Relaxed structures: W(110) on KCl(001) (rock salt structure)

The metal film is strained to fit the substrate, and the learned potential PET-MAD placed it. DFT then relaxed the substrate's upper half and the film's two nearest planes, with the rest of the film rigid.

The substrate's slab alone (15 Cl and 15 K atoms), relaxed in r2SCAN+rVV10:
30
Lattice="4.4089 0 0 0 22.0446 0 0 0 27.4087" pbc="T T F"
Cl 0 0 5.5
K 2.206 2.204 5.518
Cl 0 4.409 5.5
K 2.206 6.613 5.518
Cl 0 8.818 5.5
K 2.206 11.022 5.518
Cl 0 13.227 5.5
K 2.206 15.431 5.518
Cl 0 17.636 5.5
K 2.206 19.84 5.518
K 0 0 8.635
Cl 2.205 2.204 8.635
K 0 4.409 8.635
Cl 2.205 6.613 8.635
K 0 8.818 8.635
Cl 2.205 11.022 8.635
K 0 13.227 8.635
Cl 2.205 15.431 8.635
K 0 17.636 8.635
Cl 2.205 19.84 8.635
K 2.21 2.179 11.721
K 2.21 6.626 11.72
Cl 0.005 8.817 11.71
K 2.21 11.014 11.716
K 2.21 15.436 11.729
K 2.21 19.837 11.721
Cl 0.004 22.038 11.721
Cl 0.005 4.402 11.783
Cl 0.006 13.241 11.769
Cl 0.005 17.611 11.768

The substrate's slab alone (15 Cl and 15 K atoms), relaxed in r2SCAN+rVV10:
30
Lattice="4.4089 0 0 0 22.0446 0 0 0 27.4087" pbc="T T F"
Cl 0 0 5.5
K 2.206 2.204 5.518
Cl 0 4.409 5.5
K 2.206 6.613 5.518
Cl 0 8.818 5.5
K 2.206 11.022 5.518
Cl 0 13.227 5.5
K 2.206 15.431 5.518
Cl 0 17.636 5.5
K 2.206 19.84 5.518
K 0 0 8.635
Cl 2.205 2.204 8.635
K 0 4.409 8.635
Cl 2.205 6.613 8.635
K 0 8.818 8.635
Cl 2.205 11.022 8.635
K 0 13.227 8.635
Cl 2.205 15.431 8.635
K 0 17.636 8.635
Cl 2.205 19.84 8.635
K 2.204 2.204 11.749
K 2.204 6.613 11.749
K 2.204 11.022 11.749
K 2.204 15.431 11.749
K 2.204 19.84 11.749
Cl 0 0 11.773
Cl 0 4.409 11.773
Cl 0 8.818 11.773
Cl 0 13.227 11.773
Cl 0 17.636 11.773

The strained film alone (56 W atoms), relaxed in r2SCAN+rVV10:
56
Lattice="4.4089 0 0 0 22.0446 0 0 0 27.4087" pbc="T T F"
W 0.126 1.168 14.09
W 2.33 2.743 14.09
W 0.126 4.317 14.09
W 2.33 5.892 14.09
W 0.126 7.467 14.09
W 2.33 9.041 14.09
W 0.126 10.616 14.09
W 2.33 12.19 14.09
W 0.126 13.765 14.09
W 2.33 15.34 14.09
W 0.126 16.914 14.09
W 2.33 18.489 14.09
W 0.126 20.064 14.09
W 2.33 21.638 14.09
W 2.33 1.166 16.281
W 0.126 2.741 16.281
W 2.33 4.315 16.281
W 0.126 5.89 16.281
W 2.33 7.464 16.281
W 0.126 9.039 16.281
W 2.33 10.614 16.281
W 0.126 12.188 16.281
W 2.33 13.763 16.281
W 0.126 15.338 16.281
W 2.33 16.912 16.281
W 0.126 18.487 16.281
W 2.33 20.061 16.281
W 0.126 21.636 16.281
W 0.125 1.165 18.539
W 2.329 2.74 18.539
W 0.125 4.314 18.539
W 2.329 5.889 18.539
W 0.125 7.464 18.539
W 2.329 9.038 18.539
W 0.125 10.613 18.539
W 2.329 12.187 18.539
W 0.125 13.762 18.539
W 2.329 15.337 18.539
W 0.125 16.911 18.539
W 2.329 18.486 18.539
W 0.125 20.061 18.539
W 2.329 21.635 18.539
W 2.329 1.165 20.774
W 0.125 2.74 20.774
W 2.329 4.314 20.774
W 0.125 5.889 20.774
W 2.329 7.464 20.774
W 0.125 9.038 20.774
W 2.329 10.613 20.774
W 0.125 12.187 20.774
W 2.329 13.762 20.774
W 0.125 15.337 20.774
W 2.329 16.911 20.774
W 0.125 18.486 20.774
W 2.329 20.061 20.774
W 0.125 21.635 20.774
